Relaxed surfaces of Zr5Au7Ir3 (Cm)

Miller indices refer to the conventional cell with roughly a = 8.8 Å, b = 5.0 Å, c = 13.2 Å, beta = 109.3°. A slab's termination, or an adsorbate's site, needn't be the most stable one. Unless it was free, the lattice is the bulk crystal's, which may come from another functional.

A (001) slab (7 Au, 3 Ir and 5 Zr atoms), relaxed in r2SCAN with the first 3 atoms held:
15
Lattice="4.9656 0 0 2.4828 4.4116 0 0 0 25.0753" pbc="T T F"
Au 2.483 3.02 12.55
Zr 2.483 0.091 12.555
Au 4.966 1.53 12.552
Au 4.966 1.663 7.495
Au 2.483 3.146 7.541
Zr 2.483 0.23 7.686
Zr 4.966 0.066 10.025
Ir 2.483 1.33 10.061
Au 4.966 2.931 10.077
Ir 2.483 1.343 15.039
Au 4.966 2.925 15.023
Zr 4.966 0.019 15.123
Ir 2.483 3.227 17.299
Zr 2.483 0.235 17.398
Au 4.966 1.672 17.651

A (001) slab (7 Au, 3 Ir and 5 Zr atoms), relaxed in r2SCAN with the first 3 atoms held:
15
Lattice="4.9656 0 0 2.4828 4.4116 0 0 0 25.0472" pbc="T T F"
Zr 2.483 0.068 12.544
Au 4.966 1.52 12.493
Au 2.483 3.016 12.606
Au 2.483 2.906 7.451
Zr 4.966 4.352 7.684
Ir 4.966 1.354 7.797
Zr 4.966 0.132 9.967
Ir 4.966 3.225 10.012
Au 2.483 1.642 10.104
Au 4.966 2.902 14.997
Zr 4.966 0.042 15.084
Ir 2.483 1.295 15.086
Zr 2.483 0.193 17.439
Au 4.966 1.635 17.605
Au 2.483 3.115 17.554
